Relaxed structures from a DFT study of these cases:
- an O vacancy with added H near the interface of amorphous HfO2 on amorphous InGa3Zn2O8
- an O vacancy near the interface of amorphous HfO2 on amorphous InGa3Zn2O8

They can include metastable forms and reference structures, such as a clean host or a free molecule. Learned potentials proposed many of the starting structures, and made any amorphous part.

A periodic cell (Ga30HHf40In10O159Zn20, charge +3), relaxed in r2SCAN:
260
Lattice="11 0 0 0 11 0 0 0 25.96" pbc="T T T"
O 0.632 1.278 0.335
Ga 0.847 4.763 0.262
Ga 1.828 9.282 0.544
O 4.527 5.665 0.709
O 4.283 10.947 0.654
O 0.617 7.921 0.761
O 3.486 8.407 0.897
Zn 4.771 1.845 0.998
O 10.262 5.754 0.968
In 9.696 2.412 1.064
O 7.665 9.921 1.327
Zn 7.263 0.817 1.717
O 1.847 5.469 1.71
O 7.193 5.834 1.698
Zn 7.1 7.929 1.794
In 9.777 9.811 1.812
O 1.028 10.313 1.894
Ga 1.402 1.273 2.083
O 6.221 2.589 2.137
Zn 5.741 4.543 2.122
Ga 4.515 9.74 2.092
O 3.159 2.003 2.163
O 0.595 3.034 2.313
Ga 0.514 6.746 2.279
O 9.091 7.769 2.276
O 9.326 0.84 2.438
Ga 8.905 5.555 2.52
In 3.466 6.755 2.463
O 8.885 3.676 2.555
Zn 2.682 3.811 2.72
O 5.248 8.052 2.848
O 5.763 0.035 2.988
O 1.701 7.843 3.162
O 4.263 4.915 3.388
O 3.34 10.136 3.457
Zn 7.551 2.81 3.636
O 10.589 5.773 3.567
Zn 4.043 0.978 3.693
Ga 1.495 9.657 3.702
Ga 0.206 4.053 3.842
O 1.174 0.752 4.004
O 10.318 9.64 3.965
O 8.158 6.076 4.241
In 9.086 7.947 4.448
In 10.084 0.802 4.455
Ga 6.755 10.645 4.467
O 1.924 4.263 4.568
Ga 5.47 7.885 4.701
O 7.124 8.882 4.676
O 8.012 1.005 4.895
O 3.485 6.932 4.874
O 10.296 2.951 4.996
O 6.597 3.574 5.08
O 3.68 1.953 5.25
Ga 3.474 5.085 5.169
Ga 7.208 5.21 5.501
O 1.661 9.39 5.583
O 5.884 6.44 5.72
O 5.895 0.242 5.985
In 1.904 1.204 5.978
Zn 5.04 2.919 6.133
Ga 2.798 8.091 6.103
O 9.758 7.92 6.423
O 4.612 8.723 6.36
O 10.818 0.311 6.475
Ga 7.441 1.169 6.731
Zn 0.045 9.321 6.652
Ga 10.495 3.421 6.751
O 4.068 4.549 6.858
Ga 4.771 10.413 7.139
O 7.942 5.258 7.226
O 1.033 2.573 7.335
O 10.559 5.159 7.273
O 3.071 0.068 7.418
Zn 5.684 7.26 7.407
O 6.283 2.375 7.545
O 9.085 2.356 7.467
Ga 9.144 6.648 7.582
O 2.086 7.5 7.7
O 8.305 10.822 7.767
Ga 9.955 0.693 8.079
Zn 0.974 5.949 8.171
O 7.411 7.692 8.253
In 7.722 3.656 8.559
O 0.462 9.855 8.632
O 5.771 10.481 8.684
Ga 4.235 4.714 8.773
Ga 7.465 9.479 8.841
O 4.599 6.682 8.918
Ga 2.248 10.379 8.911
Zn 1.814 2.66 9.007
Zn 5.437 1.615 9.202
O 3.796 2.937 9.213
O 10.242 6.953 9.159
Ga 2.887 7.463 9.434
O 2.398 5.543 9.539
O 3.512 9.232 9.628
O 6.089 4.652 9.665
O 10.029 1.093 9.891
Ga 10.757 8.714 9.947
O 2.022 0.798 10.033
O 7.226 2.081 9.952
O 8.997 9.38 10.065
In 6.38 6.721 10.192
O 8.911 4.246 10.35
O 6.474 8.901 10.525
Ga 9.602 5.943 10.628
O 1.368 7.912 10.617
Ga 4.927 10.006 10.686
Ga 8.425 1 10.775
O 1.185 3.221 10.751
O 4.889 0.848 10.916
Zn 0.485 0.396 11.062
O 8.217 6.927 11.212
In 3.263 2.09 11.29
Zn 7.146 3.634 11.3
Ga 1.873 4.947 11.287
O 0.056 5.439 11.633
Ga 8.05 8.85 11.653
O 3.481 4.133 11.752
In 10.323 3.267 11.922
O 0.019 9.634 11.886
O 5.273 6.668 11.976
O 7.878 10.794 12.053
O 8.396 2.264 12.276
O 4.62 9.522 12.443
Ga 1.116 8.127 12.515
Ga 4.756 5.067 12.582
O 10.883 1.275 12.671
O 2.15 6.407 12.842
O 6.062 3.744 12.878
O 2.802 1.147 13.136
Zn 5.775 8.15 13.198
O 1.101 3.685 13.427
O 7.692 8.416 13.409
Zn 10.127 10.523 13.39
O 10.597 7.476 13.453
Hf 7.349 1.193 13.591
O 9.556 4.455 13.607
Zn 3.377 10.264 13.606
H 4.57 1.383 13.725
Hf 0.277 5.591 13.828
O 2.111 8.698 14.082
Hf 1.195 1.889 14.173
O 5.316 1.442 14.373
O 4.465 5.311 14.428
Zn 8.896 7.397 14.535
O 8.535 10.988 14.636
Hf 3.227 6.955 14.707
O 7.659 2.585 15.015
Hf 5.913 3.872 14.964
O 4.968 8.142 14.986
O 0.358 10.896 15.106
O 10.388 2.301 15.255
O 1.702 5.76 15.335
O 3.327 10.595 15.529
Hf 9.204 4 15.591
O 7.219 5.133 15.61
O 10.111 5.888 15.603
O 2.394 2.297 15.795
Hf 9.647 0.713 16.152
Hf 1.546 9.517 16.18
Hf 4.187 1.213 16.311
O 7.934 7.682 16.259
O 5.007 3.186 16.576
O 2.719 7.747 16.614
Hf 6.117 8.587 16.615
O 10.993 8.098 16.685
O 0.069 3.995 16.981
Hf 0.693 6.195 17.057
O 5.711 0.884 17.543
Hf 1.805 3.098 17.532
O 8.581 4.275 17.514
O 5.438 6.977 17.488
O 10.232 10.344 17.518
Hf 7.11 5.681 17.667
O 7.554 9.754 17.727
O 9.252 1.73 17.846
Hf 9.202 8.488 17.772
O 2.185 10.243 17.857
O 2.238 4.996 18.041
O 3.371 1.878 18.154
O 5.04 9.396 18.182
Hf 3.633 7.931 18.523
O 0.728 1.776 18.567
O 8.251 6.896 18.737
Hf 5.323 2.713 18.767
Hf 9.999 3.558 18.815
O 10.714 5.722 18.843
O 6.089 4.547 18.852
O 1.623 7.527 19.028
Hf 10.066 0.402 19.265
Hf 6.402 10.799 19.265
Hf 2.693 0.363 19.49
O 10.14 8.419 19.559
O 6.939 1.955 19.724
O 3.813 6.372 19.777
O 4.656 0.813 20.043
Hf 1.708 5.636 19.98
O 8.767 4.462 20.12
O 3.189 9.372 20.128
O 8.37 10.682 20.104
O 0.743 3.838 20.172
O 0.762 10.774 20.236
Hf 9.446 6.409 20.446
O 9.77 2.071 20.477
O 4.394 3.395 20.453
Hf 0.915 8.746 20.617
O 6.151 9.669 20.993
O 2.367 1.677 21.108
Hf 7.644 3.137 21.265
O 0.37 6.735 21.284
O 8.078 7.621 21.319
Hf 4.63 5.253 21.354
Hf 0.52 2.278 21.527
O 6.618 4.836 21.809
O 2.562 5.465 21.803
Hf 8.13 9.555 21.849
Hf 4.355 8.974 21.919
Hf 4.23 1.953 22.036
O 10.298 9.421 21.962
O 5.285 7.113 22.062
O 2.28 8.339 22.185
O 9.108 5.569 22.378
O 6.239 2.07 22.47
O 4.163 10.905 22.512
O 4.224 3.915 22.948
Hf 7.246 6.584 22.917
O 8.671 2.778 22.962
O 0.448 3.467 23.083
O 0.434 0.897 23.19
Hf 1.598 6.679 23.157
O 7.275 8.595 23.517
O 8.694 10.7 23.508
Hf 10.691 10.108 23.789
Hf 9.608 4.368 23.922
O 3.164 1.666 24.022
O 0.275 8.127 23.968
O 4.305 8.876 24.023
Hf 7.103 2.12 24.407
O 5.822 5.876 24.439
O 3.124 6.309 24.4
O 6.058 0.231 24.643
Hf 1.255 2.154 24.641
O 0.301 5.725 24.555
Hf 3.904 10.813 24.571
O 8.541 6.361 24.661
Hf 4.136 4.416 24.87
O 1.901 10.204 24.922
O 8.027 3.815 25.134
Hf 7.497 9.912 25.167
O 5.416 2.918 25.389
Hf 10.17 7.298 25.437
Hf 4.673 7.393 25.356
O 10.666 3.432 25.502
O 2.314 3.772 25.495
O 9.614 9.358 25.542
Zn 7.195 5.404 25.815
O 8.19 1.175 25.867
O 6.337 8.299 25.947

A periodic cell (Ga30HHf40In10O159Zn20, charge +1), relaxed in r2SCAN:
260
Lattice="11 0 0 0 11 0 0 0 25.96" pbc="T T T"
O 6.294 8.383 0.002
Ga 0.871 4.841 0.199
O 0.632 1.329 0.374
Ga 1.815 9.356 0.55
O 4.518 5.738 0.726
O 4.276 10.983 0.656
O 0.533 8.055 0.821
O 10.279 5.83 0.947
O 3.452 8.454 0.908
Zn 4.768 1.882 0.987
In 9.737 2.433 1.091
O 7.699 9.956 1.321
Zn 7.284 0.848 1.716
O 1.837 5.505 1.683
O 7.181 5.862 1.709
Zn 7.081 7.967 1.79
In 9.791 9.807 1.828
O 1.044 10.364 1.937
Ga 1.407 1.291 2.126
O 6.223 2.614 2.132
Zn 5.716 4.569 2.084
Ga 4.499 9.769 2.093
O 3.161 2.023 2.178
Ga 0.512 6.774 2.271
O 9.039 7.778 2.33
O 0.595 3.032 2.378
O 9.342 0.855 2.466
O 8.897 3.719 2.549
Ga 8.898 5.605 2.525
In 3.471 6.761 2.465
Zn 2.639 3.836 2.705
O 5.23 8.073 2.862
O 5.772 0.052 2.977
O 1.715 7.854 3.158
O 4.247 4.895 3.378
O 3.349 10.162 3.484
Zn 7.553 2.862 3.62
O 10.592 5.796 3.56
Zn 4.06 1.008 3.703
Ga 1.509 9.66 3.733
Ga 0.172 4.069 3.883
O 10.312 9.637 3.986
O 1.179 0.755 4.062
O 8.172 6.049 4.28
In 10.09 0.796 4.498
In 9.066 7.943 4.488
Ga 6.75 10.64 4.459
O 1.904 4.262 4.573
Ga 5.453 7.872 4.717
O 7.106 8.877 4.687
O 8.023 0.968 4.926
O 3.473 6.888 4.876
O 10.245 2.966 5.028
O 6.604 3.555 5.092
Ga 3.474 5.04 5.171
O 3.692 1.975 5.263
Ga 7.214 5.187 5.541
O 1.626 9.316 5.597
O 5.894 6.43 5.729
O 5.875 0.225 5.971
In 1.912 1.246 6.01
Ga 2.758 8.015 6.121
Zn 5.068 2.899 6.171
O 4.575 8.674 6.351
O 10.826 0.325 6.546
O 9.736 7.897 6.457
Zn 0.011 9.317 6.67
Ga 7.461 1.099 6.753
Ga 10.453 3.397 6.797
O 4.088 4.53 6.857
Ga 4.74 10.367 7.101
O 1.064 2.652 7.314
O 10.524 5.141 7.311
O 7.932 5.193 7.266
O 3.038 0.019 7.392
Zn 5.646 7.207 7.433
O 6.319 2.314 7.559
O 9.103 2.307 7.56
Ga 9.117 6.615 7.623
O 2.043 7.42 7.71
O 8.322 10.755 7.782
Ga 9.946 0.625 8.197
O 7.405 7.633 8.244
Zn 0.932 5.875 8.265
In 7.706 3.6 8.643
O 5.778 10.388 8.609
O 0.386 9.826 8.659
Ga 4.221 4.648 8.797
Ga 7.441 9.414 8.842
O 4.559 6.632 8.934
Ga 2.196 10.328 8.884
Zn 1.772 2.644 9.02
O 3.783 2.844 9.131
Zn 5.499 1.484 9.159
O 10.2 6.921 9.218
Ga 2.842 7.384 9.448
O 6.036 4.588 9.623
O 2.355 5.467 9.6
O 3.463 9.166 9.555
O 1.982 0.758 9.982
O 9.966 1.02 10.035
O 7.211 2.018 10.031
Ga 10.703 8.707 10.02
O 8.925 9.379 10.13
In 6.36 6.616 10.209
O 8.848 4.186 10.433
O 6.412 8.803 10.489
O 1.333 7.864 10.616
Ga 9.57 5.883 10.684
Ga 4.86 9.866 10.669
O 4.892 0.688 10.8
O 1.158 3.134 10.767
Ga 8.339 0.907 10.953
Zn 0.532 0.434 11.16
In 3.367 2.005 11.165
O 8.183 6.888 11.222
Ga 1.873 4.813 11.412
Zn 7.215 3.464 11.476
O 3.578 4.042 11.631
O 10.976 5.285 11.694
Ga 7.938 8.837 11.682
O 0.032 9.617 11.867
In 10.309 3.109 11.983
O 5.279 6.533 11.991
O 7.625 10.735 12.178
O 8.421 2.115 12.421
O 4.469 9.287 12.364
Ga 1.13 8.055 12.504
Ga 4.787 4.928 12.603
O 2.138 6.314 12.807
O 2.936 1.001 12.933
O 0.093 1.283 12.873
O 6.108 3.684 13.002
Zn 5.716 8.033 13.195
O 1.391 3.765 13.327
O 10.592 7.378 13.372
O 7.618 8.346 13.404
Zn 10.262 10.513 13.424
Zn 3.441 10.192 13.602
Hf 7.218 1.005 13.945
O 9.804 4.075 13.863
Hf 0.251 5.501 13.854
Hf 1.702 2.018 14.087
O 2.112 8.574 14.065
O 4.414 5.194 14.433
Zn 8.964 7.53 14.525
O 8.773 0.141 14.677
Hf 3.199 6.853 14.684
H 5.389 1.957 14.818
O 4.892 7.977 14.958
O 7.7 2.643 15.139
Hf 5.881 3.908 15.134
O 0.188 10.421 15.129
O 6.003 10.754 15.163
O 1.642 5.659 15.344
O 3.034 10.679 15.432
O 3.072 2.473 15.578
O 7.238 5.284 15.62
O 10.017 5.994 15.564
O 0.501 1.965 15.751
Hf 9.001 4.212 15.77
O 7.991 8.075 16.107
Hf 1.525 9.366 16.147
Hf 9.97 0.75 16.153
Hf 4.466 0.825 16.269
Hf 6.13 8.932 16.353
O 2.669 7.619 16.589
O 10.937 8.067 16.797
O 10.897 4.063 16.952
O 5.407 3.95 17.06
Hf 0.638 6.177 17.057
Hf 1.785 2.948 17.173
O 5.925 1.231 17.637
O 5.482 7.319 17.575
O 4.722 9.876 17.555
O 10.032 10.374 17.576
O 8.377 4.31 17.697
O 9.446 1.848 17.802
Hf 6.773 5.674 17.826
Hf 9.06 8.505 17.794
O 2.071 10.082 17.893
O 3.429 1.839 17.96
O 2.126 4.797 17.996
O 7.357 9.699 17.967
Hf 3.637 8.126 18.402
O 0.942 1.752 18.584
O 8.185 6.856 18.675
Hf 5.252 2.855 18.827
Hf 10.005 3.671 18.854
O 10.711 5.748 18.863
O 1.641 7.527 19.001
Hf 6.471 0.043 19.296
Hf 10.101 0.489 19.27
Hf 2.66 0.459 19.369
O 6.023 4.791 19.43
O 3.819 6.464 19.632
O 10.092 8.405 19.584
O 6.926 2.127 19.802
Hf 1.776 5.632 19.905
O 4.639 0.943 20.009
O 3.344 9.454 20.039
O 8.807 4.536 20.22
O 0.757 10.77 20.206
O 8.398 10.847 20.151
O 0.699 3.919 20.294
O 4.154 3.448 20.439
O 9.819 2.138 20.453
Hf 9.442 6.484 20.452
Hf 0.898 8.75 20.528
O 6.162 9.777 20.939
O 2.339 1.619 21.126
Hf 4.726 5.338 21.169
Hf 7.63 3.267 21.318
O 0.389 6.764 21.267
O 8.043 7.676 21.316
Hf 0.539 2.34 21.531
O 2.652 5.591 21.726
Hf 8.118 9.62 21.826
Hf 4.38 9.05 21.86
Hf 4.196 2.023 22.016
O 6.625 4.9 21.978
O 5.294 7.187 22.002
O 10.27 9.447 21.953
O 2.292 8.427 22.096
O 9.122 5.683 22.445
O 6.221 2.143 22.498
O 4.209 10.965 22.512
O 4.235 3.982 22.903
Hf 7.234 6.665 22.946
O 8.704 2.815 22.963
O 0.472 3.501 23.127
Hf 1.639 6.758 23.075
O 0.416 0.946 23.221
O 7.217 8.696 23.496
O 8.678 10.759 23.494
Hf 10.676 10.156 23.757
Hf 9.639 4.402 23.905
O 3.163 1.716 24.012
O 0.347 8.202 23.966
O 4.277 8.921 24.005
Hf 7.097 2.192 24.413
O 3.109 6.361 24.394
O 0.319 5.789 24.512
O 5.8 5.965 24.461
Hf 3.918 10.859 24.553
O 6.065 0.3 24.677
Hf 1.262 2.181 24.661
O 8.505 6.527 24.713
Hf 4.141 4.48 24.793
O 1.911 10.29 24.943
O 8.018 3.918 25.082
Hf 7.5 9.96 25.156
O 5.414 2.991 25.397
Hf 10.202 7.355 25.396
Hf 4.637 7.457 25.359
O 10.672 3.493 25.527
O 2.329 3.821 25.472
O 9.608 9.407 25.505
Zn 7.196 5.486 25.814
O 8.204 1.262 25.881

A periodic cell (Ga30HHf40In10O159Zn20, charge +3), relaxed in r2SCAN:
260
Lattice="11 0 0 0 11 0 0 0 25.96" pbc="T T T"
O 6.259 8.458 0.043
O 0.54 1.303 0.34
Ga 0.788 4.815 0.291
Ga 1.803 9.32 0.563
O 4.325 0.01 0.653
O 4.399 5.846 0.669
O 0.56 7.99 0.818
O 3.463 8.5 0.92
Zn 4.801 1.931 1.011
O 10.241 5.808 0.994
In 9.63 2.446 1.054
O 7.698 9.986 1.353
O 1.824 5.516 1.717
Zn 7.251 0.833 1.77
O 7.11 5.805 1.796
Zn 7.066 7.957 1.8
In 9.792 9.844 1.823
O 1.026 10.368 1.901
Ga 1.383 1.314 2.079
O 3.15 2.041 2.131
Ga 4.532 9.77 2.09
O 6.295 2.525 2.191
O 0.593 3.078 2.283
Ga 0.538 6.792 2.313
O 9.029 7.801 2.272
O 9.347 0.89 2.47
Ga 8.891 5.638 2.523
In 3.498 6.776 2.454
O 8.936 3.747 2.574
Zn 2.636 3.842 2.686
Zn 5.965 4.427 2.695
O 5.262 8.072 2.879
O 5.771 0.014 3.043
O 1.74 7.877 3.18
O 4.212 4.912 3.381
O 3.345 10.186 3.431
Zn 4.057 1.017 3.644
O 10.584 5.841 3.585
Zn 7.787 2.709 3.714
Ga 1.532 9.689 3.698
Ga 0.146 4.085 3.806
O 1.212 0.792 4.003
O 10.363 9.651 3.96
O 8.164 6.139 4.253
In 10.15 0.798 4.487
O 1.868 4.265 4.542
In 9.12 7.978 4.46
Ga 6.771 10.656 4.516
Ga 5.535 7.856 4.725
O 7.168 8.899 4.72
O 6.515 3.755 4.751
O 8.053 1.04 4.888
O 3.523 6.935 4.875
O 10.236 2.978 4.965
Ga 3.395 5.094 5.144
O 3.741 1.936 5.242
Ga 7.273 5.222 5.524
O 1.758 9.447 5.593
O 5.953 6.446 5.797
In 2.012 1.107 5.993
Zn 5.108 2.981 6.015
O 6.016 0.235 6.089
Ga 2.874 8.114 6.104
O 4.684 8.71 6.343
O 9.83 7.944 6.424
O 10.953 0.298 6.474
Ga 10.56 3.438 6.712
Zn 0.144 9.308 6.668
Ga 7.574 1.212 6.761
O 4.045 4.55 6.791
O 8.189 5.087 7.116
O 10.782 5.195 7.131
Ga 4.926 10.339 7.203
O 1.095 2.551 7.274
O 9.204 2.317 7.443
O 6.4 2.503 7.371
O 3.248 0.032 7.482
Ga 9.323 6.534 7.494
Zn 5.771 7.294 7.478
O 8.505 10.77 7.58
O 2.194 7.519 7.715
Ga 10.089 0.716 8.082
Zn 1.115 5.923 8.195
O 7.6 7.521 8.199
Ga 7.775 9.34 8.501
O 0.598 9.832 8.633
In 7.874 3.624 8.666
Ga 4.326 4.762 8.664
O 6.016 9.996 8.663
Zn 1.92 2.713 8.9
O 4.677 6.703 8.961
Ga 2.385 10.369 8.961
Zn 5.527 1.839 9.066
O 3.87 2.987 9.124
O 10.41 6.927 9.093
O 6.129 4.613 9.355
Ga 2.975 7.462 9.454
O 7.361 1.851 9.638
O 2.494 5.564 9.599
O 3.579 9.216 9.788
O 10.115 1.029 9.915
Ga 10.851 8.671 9.893
O 9.044 9.287 9.9
O 2.047 0.826 9.987
O 9.401 4.183 9.992
In 6.514 6.439 10.22
O 4.907 0.726 10.512
Ga 9.789 5.868 10.527
Ga 5.204 9.925 10.537
O 1.43 7.889 10.633
O 1.466 3.268 10.692
Ga 8.42 1.03 10.78
O 6.354 8.465 10.777
Zn 0.565 0.284 11.039
In 3.421 2.057 11.115
O 8.405 6.83 11.182
Ga 2.059 4.982 11.399
Ga 8.105 8.702 11.42
In 10.612 3.108 11.583
O 0.114 5.346 11.696
O 3.686 4.064 11.791
O 10.943 9.561 11.808
O 7.68 10.661 11.756
O 8.901 2.151 12.142
O 5.743 6.162 12.171
Ga 1.129 8.105 12.497
O 5.111 9.785 12.598
O 0.454 1.164 12.773
O 2.243 6.402 12.794
Ga 4.92 4.758 12.868
Zn 5.687 7.852 13.01
O 3.39 1.339 13.053
H 5.444 2.43 13.267
O 7.683 8.534 13.331
Zn 10.258 10.669 13.325
O 1.058 3.694 13.394
O 10.658 7.419 13.447
Zn 8.041 2.981 13.549
O 5.939 3.201 13.603
Zn 3.611 10.388 13.589
Hf 6.961 10.375 13.663
O 9.248 4.525 13.81
Hf 0.036 5.443 13.844
O 2.179 8.742 14.008
Hf 1.787 1.992 14.122
O 8.615 0.109 14.405
O 4.236 5.178 14.525
Zn 9.158 7.732 14.621
Hf 3.076 6.848 14.68
O 4.905 7.837 14.816
O 10.953 10.418 15.116
O 2.814 0.037 15.247
O 1.464 5.717 15.31
O 5.747 10.491 15.319
O 8.552 2.495 15.366
O 3.006 2.958 15.58
O 9.912 6.104 15.69
O 0.536 1.88 15.763
Hf 5.033 3.704 15.768
O 6.781 4.899 15.932
Hf 9.721 0.954 16.015
Hf 8.791 4.391 15.951
O 7.951 8.184 16.03
Hf 1.401 9.474 16.009
Hf 5.998 8.642 16.393
O 2.539 7.676 16.566
Hf 4.139 0.374 16.727
O 5.455 1.941 16.714
O 10.885 8.212 16.823
O 10.742 4.087 16.96
Hf 0.551 6.265 17.08
Hf 1.608 3.057 17.152
O 4.514 9.543 17.453
O 9.664 10.473 17.487
O 4.818 4.364 17.568
O 5.354 7.157 17.624
O 2.136 10.464 17.611
Hf 8.977 8.551 17.826
O 9.367 1.905 17.851
O 8.261 4.324 17.881
O 3.17 2.006 18.001
O 1.964 4.892 17.984
O 7.126 9.613 18.041
Hf 6.622 5.554 18.052
Hf 3.511 7.945 18.459
O 0.782 1.82 18.665
O 8.043 6.888 18.682
Hf 5.041 2.774 18.864
Hf 9.946 3.659 18.925
O 10.599 5.76 18.884
O 1.539 7.516 18.981
O 4.618 0.597 19.123
Hf 10.014 0.521 19.183
Hf 2.434 0.542 19.36
Hf 6.506 10.853 19.496
O 10.013 8.412 19.579
O 6.747 1.956 19.701
O 6.098 4.552 19.714
O 3.734 6.322 19.678
Hf 1.645 5.612 19.949
O 3.193 9.389 19.993
O 0.671 10.694 20.07
O 8.418 10.78 20.233
O 0.631 3.906 20.322
O 8.777 4.515 20.346
O 9.732 2.096 20.488
Hf 9.348 6.496 20.478
O 4.126 3.286 20.559
Hf 0.829 8.73 20.584
O 2.29 1.603 21.147
O 6.118 9.805 21.099
Hf 7.39 3.31 21.237
Hf 4.619 5.324 21.334
O 0.313 6.758 21.268
O 7.955 7.697 21.334
Hf 0.435 2.313 21.555
O 2.538 5.543 21.765
Hf 4.235 9.055 21.898
Hf 8.196 9.604 21.936
O 5.178 7.201 22.006
O 10.307 9.43 22.006
O 6.533 4.916 22.134
O 2.211 8.409 22.139
Hf 4.034 2.121 22.281
O 4.085 0.02 22.48
O 6.062 2.149 22.471
O 9.08 5.787 22.494
O 8.498 2.927 22.927
O 4.122 4.057 23.026
Hf 7.218 6.682 23.024
O 0.34 3.502 23.119
Hf 1.543 6.715 23.144
O 0.42 0.942 23.225
O 7.294 8.687 23.589
O 8.74 10.764 23.552
Hf 10.734 10.14 23.849
Hf 9.523 4.429 23.935
O 0.28 8.164 24.013
O 4.253 8.964 23.983
O 3.092 1.729 24.127
Hf 7.03 2.215 24.4
O 3.068 6.422 24.376
O 5.781 6.008 24.51
O 6.028 0.306 24.598
O 0.251 5.769 24.563
Hf 3.898 10.865 24.594
Hf 1.158 2.229 24.682
O 8.459 6.41 24.795
O 1.875 10.243 24.941
Hf 4.065 4.564 24.971
O 7.997 3.848 25.205
Hf 7.5 10.034 25.212
O 5.365 3.026 25.398
Hf 4.633 7.507 25.366
O 10.6 3.494 25.52
O 2.251 3.839 25.516
Hf 10.135 7.334 25.467
O 9.618 9.413 25.564
O 8.127 1.217 25.844
Zn 7.08 5.386 25.914
